Relaxed structures: SnCu3O4

The Cu and Sn atoms of SnCu3O4 were arranged in different patterns on the sites that they share. All patterns used one cell of 16 atoms with 8 of these sites, and the atoms and the lattice relaxed.

SnCu3O4 (Fmm2), spin-polarized, relaxed in PBEsol (VASP):
{"group": "Fmm2", "cell": {"a": 6.561, "b": 6.564, "c": 9.311}, "sites": [["Cu", "4a", 0, 0, 0.9998], ["Cu", "8b", 0.25, 0.25, 0.25], ["O", "8c", 0, 0.2498, 0.3749], ["O", "8d", 0.25, 0, 0.1252], ["Sn", "4a", 0, 0, 0.5001]]}

SnCu3O4 (Amm2), relaxed in PBEsol (VASP):
{"group": "Amm2", "cell": {"a": 3.353, "b": 6.531, "c": 9.123}, "sites": [["Cu", "2b", 0.5, 0, 0.4899], ["Cu", "4d", 0, 0.2135, 0.2448], ["O", "2a", 0, 0, 0.3896], ["O", "2a", 0, 0, 0.873], ["O", "4e", 0.5, 0.2457, 0.6285], ["Sn", "2b", 0.5, 0, 0.0026]]}

SnCu3O4 (Pmm2), spin-polarized, relaxed in PBEsol (VASP):
{"group": "Pmm2", "cell": {"a": 3.295, "b": 7.001, "c": 4.322}, "sites": [["Cu", "1a", 0, 0, 0.544], ["Cu", "2h", 0.5, 0.1858, 0.9798], ["O", "1c", 0.5, 0, 0.293], ["O", "1d", 0.5, 0.5, 0.2191], ["O", "2g", 0, 0.2634, 0.7469], ["Sn", "1b", 0, 0.5, 0.4881]]}
